Relaxed surfaces of InPSi2 (Pmn21)

Miller indices refer to the conventional cell with roughly a = 4.0 Å, b = 7.0 Å, c = 6.5 Å. A slab's termination, or an adsorbate's site, needn't be the most stable one. Unless it was free, the lattice is the bulk crystal's, which may come from another functional.

A (110) slab (6 In, 6 P and 12 Si atoms), relaxed in r2SCAN+rVV10:
24
Lattice="6.5372 0 0 0 8.0106 0 0 0 22.4896" pbc="T T F"
P 0.608 1.728 6.931
Si 1.009 5.368 7.204
In 2.992 1.666 7.598
Si 3.115 5.485 7.902
P 4.073 7.457 8.229
In 0.114 7.576 8.189
Si 0.223 3.464 8.342
Si 4.387 3.632 8.531
Si 1.069 3.391 10.562
Si 3.456 3.529 10.717
In 3.347 7.63 10.746
P 0.783 7.686 10.687
In 0.078 5.474 11.743
Si 0.187 1.565 11.773
P 4.052 5.419 11.803
Si 4.338 1.703 11.927
Si 1.119 1.462 13.958
Si 3.492 1.63 14.147
In 3.382 5.529 14.3
P 0.804 5.648 14.261
Si 6.384 7.619 14.588
In 6.261 3.428 14.891
Si 4.277 7.737 15.285
P 3.877 3.366 15.559

A (100) slab (6 In, 6 P and 12 Si atoms), relaxed in r2SCAN+rVV10:
24
Lattice="6.5372 0 0 0 6.971 0 0 0 24.2066" pbc="T T F"
P 0.644 0.632 6.808
Si 4.352 3.119 7.178
In 3.065 0.928 7.41
Si 6.452 2.482 7.744
In 0.034 6.309 8.964
P 4.018 6.231 9.089
Si 1.084 3.92 9.169
Si 3.465 4.034 9.163
P 0.769 0.717 11.032
In 3.336 0.654 11.146
Si 0.17 2.905 11.124
Si 4.327 3.06 11.137
Si 1.059 3.911 13.07
Si 3.438 4.066 13.083
In 0.067 6.317 13.061
P 4.037 6.254 13.174
Si 0.197 2.937 15.043
Si 4.353 3.051 15.037
P 0.749 0.74 15.118
In 3.303 0.662 15.242
Si 3.183 4.489 16.462
In 6.334 6.043 16.796
Si 1.083 3.852 17.028
P 3.913 6.339 17.399

A (010) slab (4 In, 4 P and 8 Si atoms), relaxed in r2SCAN+rVV10 with the first 8 atoms held:
16
Lattice="3.9466 0 0 0 6.5372 0 0 0 26.1103" pbc="T T F"
P 0 3.997 10.465
In 0 0.004 10.565
In 1.973 3.273 11.87
P 1.973 0.729 11.969
Si 1.973 0.119 14.141
Si 1.973 4.272 14.26
Si 0 1.004 15.146
Si 0 3.387 15.265
Si 1.973 4.26 7.234
Si 1.973 6.456 7.688
Si 0 1.075 8.14
Si 0 3.447 8.259
P 0 4.064 17.442
In 0 0.113 17.626
In 1.973 2.804 18.332
P 1.973 0.539 19.192

A (120) slab (8 In, 8 P and 16 Si atoms), relaxed in r2SCAN+rVV10:
32
Lattice="6.5372 0 0 0 10.5308 0 0 0 24.6112" pbc="T T F"
P 3.79 1.363 7.601
In 6.316 1.051 7.838
Si 1.033 5.401 7.9
Si 3.144 5.296 8.654
Si 0.224 3.413 8.839
Si 4.347 3.215 8.897
P 0.692 9.655 9.344
In 3.243 9.972 9.374
P 4.01 7.21 9.458
In 0.046 7.108 9.597
Si 1.089 2.587 10.868
Si 3.466 2.67 11.026
Si 0.2 0.42 11.168
Si 4.371 0.537 11.448
In 3.347 6.593 11.918
P 0.786 6.523 12.03
P 4.055 4.185 12.581
In 0.079 4.115 12.693
Si 1.102 10.171 13.163
Si 3.468 10.288 13.444
Si 0.197 8.038 13.586
Si 4.358 8.121 13.743
In 3.315 3.6 15.014
In 6.512 0.736 15.237
P 0.741 3.498 15.153
P 3.96 1.053 15.267
Si 1.079 7.493 15.714
Si 3.492 7.295 15.772
Si 6.413 5.412 15.957
Si 4.302 5.307 16.711
In 3.048 9.657 16.773
P 0.521 9.345 17.011
